Relaxed point defects in Sc2GeO5 (C2/c)

Each is one defect in a periodic cell, named by the atoms that it adds and removes. Nearby atoms may have rearranged, and its site needn't be the most stable one. Unless it was free, the lattice is the bulk crystal's, which may come from another functional.

Ga in place of one Ge atom (GaGe11O60Sc24, atomic moments summing to 0.8 μB), loosely relaxed in r2SCAN:
96
Lattice="0 10.491 0 -0.6483 0 10.6351 10.9181 0 0.0017" pbc="T T T"
Ge 7.253 1.13 0.479
O 5.752 2.039 0.512
Ge 1.801 6.386 0.466
O 0.298 7.293 0.522
Sc 3.709 1.558 0.658
Sc 9.182 6.801 0.664
Sc 10.759 1.473 0.751
O 1.76 2.134 0.77
Sc 5.293 6.716 0.752
O 7.227 7.364 0.8
O 8.715 1.889 1.096
O 3.259 7.127 1.106
O 5.517 4.734 1.22
O 1.605 4.778 1.183
O 8.947 4.76 1.212
O 0.051 9.986 1.216
O 3.476 10.016 1.213
O 7.073 10.027 1.22
O 3.801 2.814 2.341
O 9.27 8.043 2.352
Sc 1.761 3.326 2.621
Sc 7.223 8.544 2.612
O 10.753 2.472 2.662
Sc 8.833 3.307 2.713
Ge 5.294 3.713 2.662
O 5.3 7.727 2.664
Sc 3.369 8.559 2.726
Ge -0.155 8.951 2.651
O 6.794 2.815 2.974
O 1.331 8.054 2.976
O 5.068 4.731 4.102
O 1.578 4.776 4.058
O 9.047 4.767 4.148
O 3.528 10.036 4.115
O 7.134 9.999 4.118
O 10.521 9.976 4.091
O 1.869 1.866 4.224
O 7.346 7.094 4.209
Sc -0.159 1.428 4.536
O 8.841 2.135 4.533
O 3.37 7.362 4.524
Sc 6.876 1.539 4.65
Sc 5.294 6.71 4.575
Sc 1.412 6.775 4.686
O 4.86 2.025 4.776
O 10.296 7.299 4.819
Ge 3.342 1.145 4.864
Ge 8.809 6.378 4.864
Ga 1.596 4.146 5.812
O 5.446 8.439 5.823
Ge 6.936 9.356 5.787
O -0.018 3.217 5.885
Sc 8.791 3.705 5.999
Sc 3.405 8.939 5.974
O 6.898 3.104 6.119
Sc 4.968 3.768 6.059
O 1.448 8.422 6.115
Sc 10.439 9.017 6.066
O 3.035 3.272 6.399
O 8.393 8.598 6.406
O -0.283 0.529 6.516
O 3.174 0.475 6.526
O 6.755 0.459 6.529
O 5.191 5.749 6.54
O 8.58 5.735 6.529
O 1.347 5.784 6.535
O 8.939 2.45 7.664
O 3.503 7.715 7.678
Sc 6.891 1.923 7.941
Sc 1.456 7.198 7.907
Ge 10.404 1.513 7.977
Sc 3.083 1.947 8.002
O 5.003 2.743 8.007
Ge 4.973 6.775 7.976
Sc 8.508 7.195 8.036
O 10.429 8.024 7.982
O 0.953 2.519 8.146
O 6.462 7.689 8.295
O 3.168 0.47 9.426
O 6.808 0.483 9.448
O 10.244 0.512 9.419
O 1.335 5.746 9.432
O 8.665 5.712 9.432
O 4.754 5.756 9.421
O 7.017 3.364 9.552
O 1.553 8.603 9.573
O 3.023 3.125 9.812
O 8.503 8.374 9.847
Sc 4.97 3.777 9.896
Sc -0.478 9.01 9.894
Sc 1.079 3.722 9.964
Sc 6.545 8.935 9.985
O 9.969 3.197 10.109
O 4.511 8.458 10.143
Ge 8.475 4.119 10.175
Ge 3.011 9.368 10.18

Ga in place of one Ge atom (GaGe23O120Sc48, charge -1), relaxed in r2SCAN:
192
Lattice="10.2698 0 10.6368 0.6483 10.491 -10.6351 -0.6483 10.491 10.6351" pbc="T T T"
O 0.715 9.985 -9.415
Ge 0.486 8.965 -7.976
O 0.486 12.981 -7.976
O 2.529 12.365 -6.417
Sc 0.486 11.964 -6.068
Ge 3.986 11.617 -5.783
O 0.625 13.699 -4.818
Sc 4.046 8.936 -4.654
O 2.092 8.375 -4.52
O 1.923 5.715 -4.105
O 0.392 11.01 -4.113
O 3.792 10.977 -4.114
O 4.133 7.684 -2.97
Sc 2.08 7.191 -2.699
O 0.162 8.009 -2.667
Sc 3.693 12.432 -2.604
O 1.651 12.942 -2.356
O 1.997 5.734 -1.194
O 3.859 10.955 -1.208
O 7.451 10.978 -1.202
O 1.987 16.222 -1.202
O 2.202 8.623 -1.1
O 3.69 13.615 -0.796
Sc 0.161 19.516 -0.753
Sc 1.74 3.704 -0.651
Sc 7.196 8.937 -0.663
Sc 0.155 9.045 -0.709
Sc 1.731 14.18 -0.656
Sc 5.62 14.264 -0.743
O 5.162 8.449 -0.515
Ge 3.661 9.36 -0.459
Ge 1.795 6.382 0.479
O 0.294 7.275 0.489
Ge 7.256 11.617 0.467
O 5.761 12.532 0.511
Ge 1.791 16.864 0.464
O 0.299 17.785 0.509
Sc 5.299 6.716 0.745
Sc 3.719 12.04 0.663
O 1.77 2.124 0.799
O 7.23 7.369 0.791
O 1.771 12.614 0.794
O 3.272 7.129 1.068
O 8.713 12.365 1.1
O 3.245 17.619 1.096
O 5.529 4.736 1.219
O 1.614 4.783 1.218
O 0.054 9.994 1.156
O 3.48 10.006 1.206
O 7.06 10.024 1.209
O 5.518 15.225 1.217
O 1.595 15.274 1.212
O 3.816 2.807 2.347
O 9.269 8.052 2.345
O 3.806 13.294 2.347
Sc 1.77 3.308 2.612
Sc 7.218 8.546 2.608
Sc 1.753 13.792 2.609
Ge 5.304 3.72 2.66
O 5.304 7.709 2.659
Sc 3.344 8.533 2.719
Ga -0.162 8.936 2.659
O -0.162 12.971 2.659
Sc 8.824 13.799 2.707
Ge 5.29 14.211 2.658
O 5.289 18.2 2.659
Sc 3.375 19.037 2.711
O 1.387 7.982 2.963
O 6.777 13.298 2.971
O 1.324 18.543 2.974
O 5.075 4.734 4.102
O 1.678 4.752 4.116
O 3.544 10.022 4.117
O 7.128 10.007 4.115
O 10.527 9.985 4.099
O 5.064 15.227 4.1
O 1.664 15.254 4.119
O 8.98 15.274 4.101
O 3.534 20.515 4.11
O 7.349 7.128 4.223
O 1.885 12.376 4.226
O 7.322 17.619 4.25
O 8.824 12.615 4.52
O 3.364 17.86 4.527
Sc 5.308 6.715 4.578
Sc 1.421 6.812 4.631
O 3.394 7.36 4.553
Sc -0.161 11.928 4.576
Sc 5.295 17.207 4.574
Sc 6.869 12.048 4.658
Sc 1.411 17.294 4.664
O 4.833 2.042 4.808
O 10.294 7.295 4.81
O 4.832 12.537 4.811
Ge 8.799 16.873 4.84
Ge 8.803 6.374 4.855
Ge 3.338 11.616 4.85
Ge 1.475 4.124 5.786
O 5.447 8.448 5.833
Ge 6.937 9.366 5.786
O -0.024 13.696 5.838
Ge 1.467 14.611 5.787
O 5.432 18.94 5.834
Sc 8.862 3.689 5.975
Sc 3.404 8.936 5.982
Sc 8.854 14.194 5.97
O 6.903 3.124 6.115
Sc 4.973 3.773 6.062
O 1.453 8.375 6.116
Sc 10.432 9.025 6.072
O 6.898 13.621 6.108
Sc 4.966 14.269 6.063
O 2.932 3.362 6.411
O 8.393 8.616 6.416
O 2.928 13.866 6.42
O 6.735 0.464 6.527
O 1.28 5.707 6.535
O 5.207 5.747 6.54
O 8.606 5.732 6.52
O 3.149 10.985 6.525
O 6.74 10.961 6.526
O 5.196 16.245 6.537
O 8.598 16.225 6.513
O -0.247 11.011 6.569
O 8.943 2.451 7.674
O 3.488 7.683 7.667
O 8.944 12.945 7.651
Sc 6.901 1.941 7.923
Sc 1.435 7.19 7.915
Sc 6.902 12.439 7.925
O 4.973 2.762 7.977
Ge 4.973 6.769 7.977
Sc 8.51 7.19 8.039
O -0.486 8.01 7.984
Ge -0.486 12.032 7.991
Ge 10.431 12.032 7.963
Sc 3.043 12.439 8.029
O 4.973 13.259 7.977
Ge 4.973 17.265 7.977
Sc 8.514 17.682 8.018
O 6.457 7.684 8.286
O 1.002 12.946 8.303
O 6.461 18.175 8.289
O 4.738 5.747 9.414
O 8.664 5.707 9.418
O 3.205 10.961 9.428
O 6.797 10.985 9.429
O 10.192 11.011 9.385
O 4.75 16.245 9.417
O 8.671 16.206 9.424
O 7.013 3.362 9.543
O 1.552 8.616 9.538
O 7.018 13.866 9.534
O 8.492 8.375 9.838
O 3.047 13.621 9.845
O 8.502 18.866 9.839
Sc 4.979 14.269 9.891
Sc 6.541 8.936 9.971
O 9.969 3.208 10.137
O 4.498 8.447 10.12
O 9.97 13.696 10.116
Ge 8.47 4.124 10.167
Ge 3.008 9.366 10.168
Ge 8.479 14.611 10.167
Ge 6.608 11.616 11.104
O 5.113 12.537 11.144
Sc 8.524 6.812 11.323
Sc 3.077 12.048 11.296
Sc 8.534 17.294 11.29
Sc 10.108 1.473 11.387
Sc 4.637 6.715 11.376
O 6.551 7.36 11.401
Sc 10.107 11.927 11.378
O 8.061 12.375 11.728
O 8.267 4.752 11.838
O 2.818 10.007 11.838
O 6.4 10.023 11.836
O 8.281 15.254 11.835
O 8.558 7.984 12.989
Sc 6.601 8.533 13.234
Sc 8.192 13.791 13.345
O 6.139 13.295 13.607
O 6.466 10.006 14.748
O 8.351 15.274 14.742
O 9.893 9.994 14.798
O 8.174 12.614 15.16
Sc 6.226 12.041 15.291
O 9.651 7.277 15.463
Ge 6.285 9.36 16.413
Sc 9.79 9.046 16.664
O 7.743 8.622 17.053
O 9.554 11.01 20.067

As in place of one O atom (AsGe12O59Sc24, charge -1), loosely relaxed in r2SCAN:
96
Lattice="0 10.491 0 -0.6483 0 10.6351 10.9181 0 0.0017" pbc="T T T"
Ge 7.268 1.087 0.44
O 5.778 1.993 0.401
Ge 1.767 6.281 0.5
Sc 3.769 1.497 0.585
O 0.293 7.24 0.567
Sc 10.723 1.429 0.689
O 1.776 1.992 0.667
Sc 9.172 6.764 0.697
Sc 5.261 6.652 0.789
O 7.203 7.313 0.841
O 8.715 1.87 1.047
O 1.5 4.63 1.076
O 5.505 4.668 1.222
O 8.943 4.719 1.189
O 3.209 7.054 1.15
O -0.019 9.968 1.221
O 3.482 9.981 1.178
O 7.06 10 1.216
O 3.905 2.637 2.293
Sc 1.781 3.063 2.444
O 9.233 8.033 2.379
O 10.734 2.416 2.612
Sc 7.179 8.529 2.636
Sc 8.826 3.279 2.697
Ge 5.334 3.648 2.685
O 5.255 7.692 2.677
Sc 3.352 8.59 2.729
Ge 10.679 9.011 2.706
O 6.812 2.658 2.873
O 1.303 8.217 3.033
As 2.536 5.009 3.822
O 1.868 1.761 4.126
O 5.53 4.717 4.097
O 8.967 4.815 4.077
O 7.118 10.013 4.122
O 10.417 10.03 4.134
O 3.714 10.085 4.079
O 7.292 7.199 4.305
O 8.83 2.159 4.531
Sc -0.149 1.514 4.597
Sc 5.2 6.7 4.594
O 3.359 7.629 4.616
Sc 6.877 1.581 4.666
Ge 3.384 1.166 4.77
O 4.831 2.16 4.768
Ge 8.76 6.394 4.845
Sc 1.366 7.051 4.777
O 10.223 7.374 4.846
Ge 1.563 4.229 5.742
O 0.033 3.277 5.777
Ge 6.911 9.366 5.785
O 5.436 8.438 5.9
Sc 8.885 3.717 5.971
Sc 3.436 9.038 6.048
O 6.912 3.132 6.131
Sc 4.945 3.808 6.066
Sc 10.365 9.078 6.123
O 1.421 8.535 6.237
O -0.291 0.548 6.524
O 6.682 0.482 6.503
O 3.177 0.576 6.454
O 8.589 5.746 6.516
O 8.355 8.677 6.511
O 2.906 3.436 6.626
O 1.14 5.785 6.556
O 5.149 5.773 6.553
O 8.943 2.45 7.644
O 3.467 7.722 7.714
Sc 6.894 1.939 7.91
Ge 10.398 1.51 7.998
Sc 3.053 1.935 8.009
O 4.994 2.752 7.971
Ge 4.935 6.772 8.008
Sc 1.407 7.205 7.954
Sc 8.486 7.169 8.045
O 10.391 8.012 8.019
O 0.994 2.351 8.29
O 6.446 7.636 8.337
O 3.263 0.385 9.363
O 6.827 0.427 9.414
O 10.137 0.444 9.395
O 1.344 5.73 9.433
O 4.714 5.733 9.434
O 8.694 5.696 9.439
O 7.02 3.374 9.512
O 1.52 8.603 9.582
O 3.048 3.099 9.818
Sc 1.092 3.664 9.884
Sc 4.977 3.754 9.873
O 8.48 8.322 9.89
Sc -0.511 8.975 9.936
Sc 6.532 8.887 10.007
O 9.96 3.143 10.055
Ge 8.488 4.092 10.15
O 4.497 8.381 10.168
Ge 3.014 9.317 10.152

As in place of one O atom (AsGe12O59Sc24, charge +1), loosely relaxed in r2SCAN:
96
Lattice="0 10.491 0 -0.6483 0 10.6351 10.9181 0 0.0017" pbc="T T T"
Ge 7.268 1.133 0.471
Ge 1.79 6.386 0.458
O 0.279 7.281 0.522
O 5.786 2.074 0.553
Sc 9.144 6.773 0.624
Sc 10.769 1.44 0.693
Sc 3.744 1.559 0.652
Sc 5.277 6.694 0.748
O 1.779 2.102 0.759
O 7.202 7.35 0.783
O 8.739 1.849 1.124
O 1.59 4.76 1.127
O 3.237 7.14 1.099
O 5.508 4.722 1.227
O 8.97 4.735 1.172
O 0.074 9.955 1.204
O 3.473 10.018 1.227
O 7.04 10.027 1.194
O 9.242 7.991 2.317
O 3.795 2.793 2.37
Sc 1.77 3.326 2.483
O 5.266 7.74 2.646
Sc 7.198 8.55 2.573
Ge 10.754 8.858 2.583
O -0.119 2.436 2.652
Sc 8.858 3.319 2.687
Ge 5.306 3.698 2.664
Sc 3.34 8.541 2.703
O 6.826 2.83 2.994
O 1.309 7.965 2.966
O 10.491 9.893 4.02
O 1.709 4.693 4.135
O 5.08 4.722 4.102
O 9.036 4.79 4.112
O 7.311 7.13 4.142
O 7.163 10.023 4.09
O 3.355 10.075 4.076
Sc -0.236 1.289 4.428
O 1.827 2.027 4.476
Sc 5.285 6.711 4.548
O 3.348 7.355 4.516
O 8.908 2.175 4.561
Sc 6.906 1.544 4.651
Sc 1.402 6.741 4.68
O 4.869 2.028 4.757
Ge 8.756 6.402 4.805
O 10.277 7.272 4.803
Ge 3.375 1.137 4.899
Ge 1.6 3.627 5.573
O 5.429 8.467 5.753
Ge 6.929 9.368 5.752
Sc 3.401 8.927 5.95
Sc 8.735 3.788 5.969
Sc 10.423 8.976 6.04
O 6.896 3.086 6.122
Sc 5.027 3.8 6.067
O 1.448 8.401 6.095
O -0.271 0.511 6.416
O 3.096 3.298 6.429
O 8.346 5.81 6.447
O 8.385 8.623 6.386
O 3.222 0.456 6.54
O 6.735 0.462 6.506
O 5.178 5.773 6.524
O 1.116 5.865 6.559
As 0.139 4.449 7.204
O 9.015 2.404 7.571
O 3.501 7.716 7.653
Sc 6.937 1.904 7.937
Ge 10.415 1.381 7.96
O 5.048 2.745 8.01
Ge 4.967 6.772 7.977
Sc 8.455 7.209 8
Sc 1.477 7.327 7.959
O 10.412 8.032 7.967
Sc 3.152 1.872 8.065
O 1.074 2.079 8.335
O 6.434 7.721 8.261
O 10.045 0.433 9.399
O 6.804 0.483 9.441
O 4.769 5.744 9.41
O 8.682 5.694 9.373
O 1.403 5.824 9.421
O 3.374 0.446 9.473
O 7.061 3.333 9.539
O 1.539 8.715 9.549
O 3.06 3.126 9.81
Sc 1.103 3.704 9.81
O 8.465 8.342 9.831
Sc 5.009 3.77 9.885
Sc -0.526 8.987 9.889
Sc 6.516 8.939 9.97
O 9.998 3.164 10.078
Ge 8.518 4.105 10.132
O 4.494 8.403 10.131
Ge 3.035 9.367 10.205

As in place of one O atom (AsGe12O59Sc24, charge +3), loosely relaxed in r2SCAN:
96
Lattice="0 10.491 0 -0.6483 0 10.6351 10.9181 0 0.0017" pbc="T T T"
Ge 7.233 1.1 0.461
O 5.757 2.042 0.522
Ge 1.808 6.392 0.455
O 0.308 7.304 0.524
Sc 9.183 6.761 0.629
Sc 10.737 1.438 0.697
Sc 3.727 1.558 0.676
Sc 5.315 6.69 0.739
O 1.747 2.115 0.785
O 7.25 7.343 0.778
O 8.704 1.858 1.061
O 8.926 4.728 1.143
O 3.278 7.11 1.085
O 5.505 4.713 1.214
O 1.588 4.789 1.179
O 0.045 9.951 1.208
O 3.517 10.017 1.239
O 7.083 9.998 1.21
O 3.755 2.806 2.377
O 9.297 7.906 2.372
Sc 1.733 3.332 2.543
O 10.74 2.435 2.634
Sc 8.786 3.273 2.613
Sc 7.256 8.51 2.594
Ge -0.12 8.825 2.577
Ge 5.263 3.715 2.659
O 5.342 7.704 2.668
Sc 3.411 8.535 2.701
O 1.381 7.964 2.944
O 6.76 2.801 2.979
O 10.536 9.849 4.029
O 5.036 4.726 4.102
O 9.047 4.711 4.089
O 7.166 9.965 4.097
O 3.369 10.062 4.093
O 1.592 4.732 4.155
O 7.416 7.044 4.275
Sc -0.263 1.255 4.375
O 1.746 2.023 4.443
O 8.815 2.065 4.493
O 3.418 7.364 4.531
Sc 6.766 1.469 4.59
Sc 5.346 6.693 4.569
Sc 1.502 6.779 4.643
Ge 8.946 6.347 4.729
O 4.76 2.031 4.797
O 10.404 7.276 4.792
Ge 3.266 1.13 4.895
Ge 1.367 3.683 5.595
Sc 8.626 3.562 5.825
O 5.477 8.447 5.783
Ge 6.987 9.33 5.774
Sc 4.886 3.797 6.045
Sc 3.462 8.949 5.965
O 6.803 3.082 6.053
O 1.502 8.37 6.128
Sc 10.49 8.997 6.061
O -0.26 0.565 6.42
O 8.446 8.554 6.386
O 6.781 0.444 6.49
O 2.884 3.446 6.465
O 9.074 5.636 6.524
O 5.285 5.742 6.536
O 3.133 0.485 6.552
O 1.097 5.799 6.628
As -0.212 4.882 7.331
O 8.984 2.486 7.532
O 3.559 7.694 7.647
Ge 10.414 1.497 7.93
Sc 6.85 1.904 7.916
Sc 3.054 1.945 8.049
O 4.957 2.748 7.96
Ge 5.025 6.75 7.976
Sc 1.569 7.374 8.004
O -0.438 8.022 7.981
Sc 8.516 7.265 8.069
O 0.959 2.478 8.198
O 6.494 7.695 8.268
O 6.778 0.475 9.421
O 10.188 0.491 9.358
O 4.767 5.746 9.413
O 8.72 5.684 9.355
O 1.318 5.765 9.392
O 3.208 0.484 9.45
O 7.014 3.361 9.469
O 1.581 8.659 9.603
O 3.027 3.129 9.84
O 8.519 8.359 9.823
Sc 4.974 3.769 9.888
Sc -0.473 9.024 9.899
Sc 1.088 3.668 9.99
Sc 6.542 8.929 9.977
O 9.96 3.161 10.075
Ge 8.472 4.091 10.108
O 4.528 8.435 10.126
Ge 3.067 9.391 10.209

As in place of one O atom (AsGe12O59Sc24, atomic moments summing to 0.6 μB), loosely relaxed in r2SCAN:
96
Lattice="0 10.491 0 -0.6483 0 10.6351 10.9181 0 0.0017" pbc="T T T"
Ge 7.266 1.088 0.435
O 5.782 2.006 0.436
Ge 1.776 6.27 0.503
Sc 3.783 1.475 0.561
O 1.771 1.956 0.646
O 0.309 7.235 0.57
Sc 10.689 1.414 0.671
Sc 9.183 6.768 0.694
Sc 5.274 6.663 0.788
O 7.216 7.318 0.838
O 8.696 1.873 1.072
O 1.502 4.619 1.113
O 5.466 4.675 1.229
O 8.949 4.724 1.186
O 3.22 7.034 1.164
O -0.013 9.966 1.218
O 3.501 9.967 1.17
O 7.06 10.001 1.206
O 3.883 2.596 2.299
Sc 1.786 2.951 2.416
O 9.253 8.027 2.384
O 10.74 2.394 2.605
Sc 7.205 8.54 2.623
Sc 8.833 3.295 2.695
Ge 5.268 3.656 2.677
O 5.28 7.703 2.686
Sc 3.374 8.575 2.722
Ge 10.693 9.012 2.704
O 6.796 2.795 2.949
O 1.323 8.227 3.042
As 2.339 5.046 3.669
O 1.88 1.75 4.138
O 5.125 4.749 4.092
O 9.005 4.826 4.076
O 3.7 10.049 4.101
O 7.131 10.021 4.119
O 10.431 10.022 4.14
O 7.325 7.177 4.285
O 8.835 2.165 4.523
Sc -0.155 1.5 4.589
Sc 5.282 6.758 4.622
O 3.391 7.543 4.636
Sc 6.883 1.59 4.662
Ge 3.397 1.144 4.783
O 4.841 2.139 4.782
Ge 8.798 6.402 4.848
Sc 1.374 7.109 4.802
O 10.252 7.389 4.858
Ge 1.547 4.231 5.716
O 0.035 3.289 5.751
Ge 6.94 9.395 5.791
O 5.466 8.463 5.904
Sc 8.893 3.721 5.968
O 6.92 3.159 6.116
Sc 4.976 3.794 6.104
Sc 3.463 9.027 6.063
Sc 10.372 9.095 6.146
O 1.444 8.55 6.246
O 6.709 0.507 6.504
O -0.29 0.564 6.522
O 3.187 0.563 6.468
O 2.927 3.441 6.527
O 1.209 5.798 6.528
O 8.619 5.751 6.512
O 8.37 8.681 6.51
O 5.175 5.773 6.553
O 8.948 2.465 7.644
O 3.485 7.713 7.715
Sc 6.907 1.95 7.918
Ge 10.401 1.521 7.998
Sc 3.047 1.945 7.995
O 4.989 2.756 7.971
Ge 4.954 6.765 8.015
Sc 1.428 7.201 7.972
Sc 8.5 7.171 8.047
O 10.414 8.006 8.017
O 0.996 2.379 8.27
O 6.462 7.635 8.333
O 3.265 0.387 9.349
O 6.829 0.44 9.409
O 10.145 0.444 9.386
O 1.343 5.71 9.441
O 4.725 5.729 9.439
O 8.703 5.698 9.435
O 7.017 3.374 9.519
O 1.538 8.588 9.584
O 3.047 3.093 9.813
Sc 1.087 3.65 9.893
Sc 4.974 3.757 9.887
O 8.497 8.327 9.886
Sc -0.494 8.971 9.936
Sc 6.548 8.886 9.998
O 9.957 3.14 10.061
Ge 8.488 4.098 10.146
Ge 3.032 9.313 10.138
O 4.512 8.378 10.158

As in place of one O atom (AsGe12O59Sc24, charge +2, atomic moments summing to 0.7 μB), loosely relaxed in r2SCAN:
96
Lattice="0 10.491 0 -0.6483 0 10.6351 10.9181 0 0.0017" pbc="T T T"
Ge 7.257 1.125 0.462
O 5.766 2.044 0.515
Ge 1.81 6.363 0.451
O 0.304 7.266 0.476
Sc 9.174 6.78 0.643
Sc 10.76 1.449 0.717
Sc 3.738 1.546 0.656
Sc 5.311 6.691 0.729
O 1.767 2.105 0.777
O 7.238 7.363 0.784
O 8.726 1.88 1.07
O 3.273 7.103 1.072
O 5.54 4.719 1.197
O 8.937 4.749 1.187
O 1.604 4.768 1.178
O 0.066 9.955 1.219
O 3.491 10.001 1.212
O 7.081 10.022 1.214
O 3.809 2.805 2.337
O 9.286 7.965 2.359
O -0.153 2.448 2.639
Sc 1.787 3.316 2.582
Ge 5.309 3.707 2.637
Sc 7.235 8.531 2.596
Ge -0.13 8.868 2.615
Sc 8.84 3.281 2.665
O 5.324 7.703 2.658
Sc 3.395 8.519 2.692
O 1.352 7.956 2.941
O 6.806 2.801 2.969
O 1.639 4.718 4.137
O 5.069 4.717 4.08
O 9.068 4.726 4.133
O 10.561 9.898 4.056
O 3.49 10.002 4.091
O 7.16 9.983 4.1
O 1.865 1.876 4.237
O 7.386 7.062 4.24
Sc -0.156 1.327 4.438
O 8.873 2.086 4.524
O 3.389 7.326 4.515
Sc 6.839 1.513 4.616
Sc 1.463 6.724 4.622
Sc 5.324 6.68 4.556
Ge 3.338 1.1 4.846
O 4.827 2.018 4.778
Ge 8.893 6.361 4.754
O 10.363 7.282 4.794
Ge 1.253 3.7 5.633
O 5.463 8.425 5.786
Ge 6.95 9.349 5.771
Sc 8.753 3.569 5.906
Sc 3.438 8.918 5.946
Sc 4.893 3.774 6.026
O 6.871 3.116 6.071
O 1.48 8.313 6.118
Sc 10.478 9.011 6.053
O 2.878 3.389 6.38
O 8.422 8.609 6.398
O -0.207 0.541 6.459
O 3.157 0.464 6.511
O 6.725 0.452 6.496
O 5.267 5.734 6.526
O 8.868 5.738 6.536
O 0.992 5.641 6.582
As -0.447 5.148 7.544
O 8.95 2.378 7.576
O 3.527 7.656 7.636
Sc 6.862 1.906 7.911
O 4.962 2.757 7.943
Ge -0.482 1.487 7.951
Sc 3.044 1.951 7.994
Ge 5.014 6.747 7.962
Sc 1.533 7.313 7.969
O -0.459 8.065 7.977
Sc 8.47 7.319 8.075
O 0.971 2.468 8.226
O 6.459 7.729 8.267
O 3.207 0.476 9.421
O 6.786 0.479 9.428
O 10.221 0.492 9.396
O 1.369 5.732 9.393
O 4.785 5.746 9.405
O 8.592 5.699 9.381
O 7.012 3.332 9.508
O 1.579 8.632 9.557
O 3.044 3.113 9.822
O 8.507 8.386 9.839
Sc 4.975 3.763 9.87
Sc -0.466 9.023 9.91
Sc 1.107 3.648 9.991
Sc 6.525 8.948 9.989
O 9.96 3.198 10.085
O 4.517 8.436 10.119
Ge 8.45 4.095 10.157
Ge 3.047 9.383 10.178

Ca in place of one Sc atom (CaGe12O60Sc23, charge +1), loosely relaxed in r2SCAN:
96
Lattice="0 10.491 0 -0.6483 0 10.6351 10.9181 0 0.0017" pbc="T T T"
Ge 7.264 1.117 0.438
O 5.753 2.002 0.402
Ge 1.817 6.659 0.438
O 0.262 7.437 0.552
Sc 3.717 1.539 0.674
O 1.775 2.181 0.743
Sc 9.189 6.799 0.672
Sc 10.755 1.518 0.776
Sc 5.34 6.696 0.766
O 7.248 7.37 0.794
O 8.7 1.958 0.98
O 5.555 4.708 1.208
O 8.924 4.763 1.193
O 3.326 7.146 1.159
O 0.004 10.031 1.199
O 3.482 9.999 1.24
O 7.094 10.03 1.207
O 1.41 5.174 1.519
O 3.927 2.69 2.336
O 9.279 8.033 2.368
Ge 5.337 3.681 2.645
Sc 7.244 8.553 2.622
Ge 10.738 9.004 2.641
O 10.651 2.351 2.656
Sc 8.811 3.278 2.69
O 5.34 7.699 2.685
Ca 1.814 3.243 2.796
Sc 3.433 8.557 2.765
O 6.799 2.736 2.942
O 1.512 5.438 2.984
O 1.361 8.218 3.015
O 5.081 4.7 4.087
O 8.909 4.785 4.068
O 7.1 9.98 4.131
O 10.427 9.951 4.117
O 3.689 9.96 4.18
O 1.837 1.636 4.338
O 7.35 7.156 4.26
Sc -0.205 1.426 4.521
O 8.782 2.109 4.537
Sc 1.403 6.796 4.546
O 3.376 7.306 4.541
Sc 5.323 6.683 4.582
Sc 6.844 1.515 4.652
Ge 8.805 6.371 4.839
O 10.317 7.257 4.833
Ge 3.361 1.039 4.91
O 4.813 2.021 4.855
O -0.038 3.316 5.572
Ge 6.936 9.333 5.8
Sc 8.795 3.699 5.906
O 5.459 8.383 5.887
Sc 4.965 3.756 6.044
Sc 3.426 8.862 6.004
Sc 10.446 9.01 6.048
O 6.876 3.116 6.107
O 1.449 8.303 6.126
O 2.928 3.283 6.423
O 8.417 8.628 6.441
O 6.739 0.444 6.532
O -0.196 0.532 6.536
Ge 1.285 3.847 6.546
O 1.314 5.598 6.513
O 8.624 5.727 6.512
O 3.203 0.394 6.588
O 5.175 5.719 6.55
O 8.958 2.485 7.631
O 3.467 7.64 7.706
Ge 10.408 1.553 7.932
Sc 6.914 1.928 7.911
Sc 1.435 7.165 7.907
Sc 3.177 1.848 8.05
O 4.99 2.708 7.976
Ge 4.978 6.744 7.989
Sc 8.511 7.176 8.025
O -0.451 8.017 7.994
O 0.927 2.755 8.072
O 6.469 7.641 8.313
O 3.068 0.392 9.431
O 6.847 0.47 9.408
O -0.529 0.594 9.392
O 4.723 5.74 9.434
O 8.729 5.732 9.441
O 7.019 3.43 9.46
O 1.282 5.697 9.567
O 1.556 8.416 9.71
O 3.025 3.103 9.78
O 8.51 8.398 9.817
Sc 4.988 3.769 9.886
Sc -0.522 9.074 9.871
Sc 1.097 3.683 10.027
Sc 6.555 8.932 9.97
O 9.998 3.251 10.122
O 4.524 8.442 10.14
Ge 8.47 4.132 10.161
Ge 3.009 9.308 10.23
